Relaxed crystal structures

Mg2ZnP2 (P-3m1), relaxed in r2SCAN:
{"group": "P-3m1", "cell": {"a": 4.034, "c": 13.02}, "sites": [["Mg", "2c", 0, 0, 0.2457], ["Zn", "2d", "1/3", "2/3", 0.0663], ["Mg", "2d", "1/3", "2/3", 0.5722], ["P", "2d", "1/3", "2/3", 0.3644], ["P", "2d", "1/3", "2/3", 0.8747]]}

Mg2ZnP2 (P-3m1), relaxed in r2SCAN:
{"group": "P-3m1", "cell": {"a": 4.022, "c": 13.047}, "sites": [["Mg", "1a", 0, 0, 0], ["Mg", "1b", 0, 0, 0.5], ["Mg", "2d", "1/3", "2/3", 0.1822], ["Zn", "2d", "1/3", "2/3", 0.6826], ["P", "2d", "1/3", "2/3", 0.3791], ["P", "2d", "1/3", "2/3", 0.8825]]}

CaMg3Zn2P4 (P-3m1), relaxed in r2SCAN:
{"group": "P-3m1", "cell": {"a": 4.07, "c": 13.478}, "sites": [["Ca", "1a", 0, 0, 0], ["Mg", "1b", 0, 0, 0.5], ["Mg", "2d", "1/3", "2/3", 0.1932], ["Zn", "2d", "1/3", "2/3", 0.6754], ["P", "2d", "1/3", "2/3", 0.3836], ["P", "2d", "1/3", "2/3", 0.8676]]}

Mg2CdP2 (P-3m1), relaxed in r2SCAN:
{"group": "P-3m1", "cell": {"a": 4.16, "c": 13.336}, "sites": [["Mg", "1a", 0, 0, 0], ["Mg", "1b", 0, 0, 0.5], ["Mg", "2d", "1/3", "2/3", 0.1782], ["Cd", "2d", "1/3", "2/3", 0.6835], ["P", "2d", "1/3", "2/3", 0.3854], ["P", "2d", "1/3", "2/3", 0.8873]]}

MgBe2P2 (P-3m1), relaxed in r2SCANh:
{"group": "P-3m1", "cell": {"a": 3.644, "c": 6.194}, "sites": [["Mg", "1a", 0, 0, 0], ["Be", "2d", "1/3", "2/3", 0.6266], ["P", "2d", "1/3", "2/3", 0.2674]]}

CaMg4CdP4 (P-3m1), relaxed in r2SCAN:
{"group": "P-3m1", "cell": {"a": 4.216, "c": 13.562}, "sites": [["Ca", "1a", 0, 0, 0], ["Cd", "1b", 0, 0, 0.5], ["Mg", "2d", "1/3", "2/3", 0.1872], ["Mg", "2d", "1/3", "2/3", 0.6726], ["P", "2d", "1/3", "2/3", 0.3819], ["P", "2d", "1/3", "2/3", 0.8696]]}

CaMg2Zn3P4 (P-3m1), relaxed in r2SCANh:
{"group": "P-3m1", "cell": {"a": 4.053, "c": 13.163}, "sites": [["Ca", "1a", 0, 0, 0], ["Zn", "1b", 0, 0, 0.5], ["Zn", "2d", "1/3", "2/3", 0.194], ["Mg", "2d", "1/3", "2/3", 0.6698], ["P", "2d", "1/3", "2/3", 0.3913], ["P", "2d", "1/3", "2/3", 0.864]]}

CaMg3Cd2P4 (P-3m1), relaxed in r2SCAN:
{"group": "P-3m1", "cell": {"a": 4.212, "c": 13.587}, "sites": [["Ca", "1a", 0, 0, 0], ["Mg", "1b", 0, 0, 0.5], ["Cd", "2d", "1/3", "2/3", 0.19], ["Mg", "2d", "1/3", "2/3", 0.6724], ["P", "2d", "1/3", "2/3", 0.3898], ["P", "2d", "1/3", "2/3", 0.8723]]}
